Relaxed structures: Fm-3m NaCl(100) on P-3m1 Sm2O2Se(01-11)

4 cells of NaCl(100) on 2 of Sm2O2Se(01-11), with [011] along [2-1-10]; the film is strained by +0.0% and −1.7% in the plane and +0.6% along its normal. The learned potential PET-MAD placed the film on the substrate, for up to three pairs of terminations. DFT then relaxed up to 6 Å on each side of the interface, with the rest of the substrate held and the rest of the film rigid, and the same atoms of each slab alone.

The interface (28 Cl, 28 Na, 24 O, 12 Se and 24 Sm atoms), relaxed in r2SCAN+rVV10:
116
Lattice="3.9268 0 0 0 15.439 0 0 0 50.4" pbc="T T F"
O 3.926 3.087 7.65
O 1.962 10.806 7.65
Se 1.963 7.395 8.07
Se 0 15.115 8.07
Sm 1.962 2.127 8.173
Sm 3.925 9.847 8.173
Sm 3.926 5.106 8.528
Sm 1.962 12.826 8.528
O 1.963 4.166 9.224
O 3.926 11.886 9.224
O 1.965 1.567 10.341
O 0.001 9.287 10.341
Sm 3.926 0.562 11.012
Sm 1.963 8.282 11.012
Se 3.925 5.965 11.228
Se 1.962 13.685 11.228
Sm 1.965 3.622 11.369
Sm 0.001 11.341 11.369
O 0.002 2.641 12.044
O 1.965 10.36 12.044
O 0 0.104 13.237
O 1.963 7.823 13.237
Sm 0 6.793 13.994
Sm 1.963 14.512 13.994
Se 1.963 4.494 14.129
Se 0 12.214 14.129
Sm 0 2.196 14.263
Sm 1.963 9.915 14.263
O 1.963 1.165 15.02
O 0 8.885 15.02
O 0 6.325 16.29
O 1.963 14.045 16.29
Sm 1.963 5.295 17.047
Sm 0 13.014 17.047
Se 0 2.996 17.182
Se 1.963 10.716 17.182
Sm 1.963 0.698 17.316
Sm 0 8.417 17.316
O 1.963 7.387 18.073
O 0 15.106 18.073
O 1.995 4.837 19.331
O 3.896 12.556 19.331
Sm 0.03 3.805 20.065
Sm 1.934 11.524 20.065
Se 1.964 1.502 20.225
Se 0.001 9.222 20.225
Sm 2.003 6.924 20.384
Sm 3.888 14.643 20.384
O 0.049 5.892 21.109
O 1.915 13.611 21.109
O 0.072 3.297 22.308
O 1.892 11.017 22.308
Sm 1.991 2.325 23.083
Sm 3.901 10.045 23.083
Se 3.832 0.014 23.353
Sm 0.14 5.383 23.375
Se 2.06 7.734 23.353
Sm 1.825 13.102 23.375
O 2.123 4.376 23.998
O 3.769 12.095 23.998
Cl 1.071 2.111 26.102
Cl 0.898 9.832 26.102
Na 3.202 0.177 26.204
Na 2.693 7.897 26.204
Na 2.625 4.168 26.278
Cl 0.608 6 26.339
Na 3.267 11.887 26.278
Cl 1.359 13.719 26.339
Cl 3.01 0.236 29.021
Na 0.996 2.149 28.995
Cl 2.903 4.071 29.039
Cl 2.886 7.956 29.021
Na 0.973 9.869 28.995
Cl 2.993 11.791 29.04
Na 0.917 6.019 29.073
Na 1.052 13.739 29.073
Na 2.948 0.226 31.827
Cl 0.984 2.156 31.827
Na 2.948 4.086 31.827
Cl 0.984 6.016 31.827
Na 2.948 7.946 31.827
Cl 0.984 9.876 31.827
Na 2.948 11.806 31.827
Cl 0.984 13.736 31.827
Cl 2.948 0.226 34.619
Na 0.984 2.156 34.619
Cl 2.948 4.086 34.619
Na 0.984 6.016 34.619
Cl 2.948 7.946 34.619
Na 0.984 9.876 34.619
Cl 2.948 11.806 34.619
Na 0.984 13.736 34.619
Na 2.948 0.226 37.41
Cl 0.984 2.156 37.41
Na 2.948 4.086 37.41
Cl 0.984 6.016 37.41
Na 2.948 7.946 37.41
Cl 0.984 9.876 37.41
Na 2.948 11.806 37.41
Cl 0.984 13.736 37.41
Cl 2.951 0.227 40.187
Na 0.995 2.161 40.218
Cl 2.951 4.086 40.187
Na 0.995 6.021 40.218
Cl 2.951 7.946 40.187
Na 0.995 9.881 40.218
Cl 2.951 11.806 40.187
Na 0.995 13.741 40.218
Na 2.951 0.226 42.935
Na 2.951 4.086 42.935
Na 2.951 7.945 42.935
Na 2.951 11.805 42.935
Cl 0.987 2.154 43.044
Cl 0.987 6.014 43.044
Cl 0.987 9.874 43.044
Cl 0.987 13.734 43.044

The strained slab of Fm-3m NaCl(100) alone (28 Cl and 28 Na atoms), relaxed in r2SCAN+rVV10:
56
Lattice="3.9268 0 0 0 15.439 0 0 0 30.24" pbc="T T F"
Cl 0.994 2.188 6.698
Cl 0.99 6.046 6.697
Cl 0.986 9.907 6.698
Cl 0.979 13.767 6.702
Na 2.959 0.259 6.809
Na 2.955 4.117 6.805
Na 2.951 7.975 6.807
Na 2.946 11.838 6.807
Cl 2.953 0.257 9.549
Na 0.989 2.186 9.511
Cl 2.953 4.115 9.549
Na 0.986 6.045 9.511
Cl 2.949 7.976 9.548
Na 0.99 9.906 9.511
Na 0.989 13.767 9.513
Cl 2.951 11.835 9.551
Na 2.951 0.259 12.326
Cl 0.987 2.189 12.326
Na 2.951 4.119 12.326
Cl 0.987 6.049 12.326
Na 2.951 7.979 12.326
Cl 0.987 9.908 12.326
Na 2.951 11.838 12.326
Cl 0.987 13.768 12.326
Cl 2.951 0.259 15.117
Na 0.987 2.189 15.117
Cl 2.951 4.119 15.117
Na 0.987 6.049 15.117
Cl 2.951 7.979 15.117
Na 0.987 9.908 15.117
Cl 2.951 11.838 15.117
Na 0.987 13.768 15.117
Na 2.951 0.259 17.909
Cl 0.987 2.189 17.909
Na 2.951 4.119 17.909
Cl 0.987 6.049 17.909
Na 2.951 7.979 17.909
Cl 0.987 9.908 17.909
Na 2.951 11.838 17.909
Cl 0.987 13.768 17.909
Cl 2.954 0.259 20.686
Na 0.998 2.194 20.717
Cl 2.954 4.119 20.686
Na 0.998 6.054 20.717
Cl 2.954 7.979 20.686
Na 0.998 9.914 20.717
Cl 2.954 11.838 20.686
Na 0.998 13.773 20.717
Na 2.954 0.259 23.434
Na 2.954 4.118 23.434
Na 2.954 7.978 23.434
Na 2.954 11.838 23.434
Cl 0.99 2.187 23.543
Cl 0.99 6.047 23.543
Cl 0.99 9.907 23.543
Cl 0.99 13.766 23.543
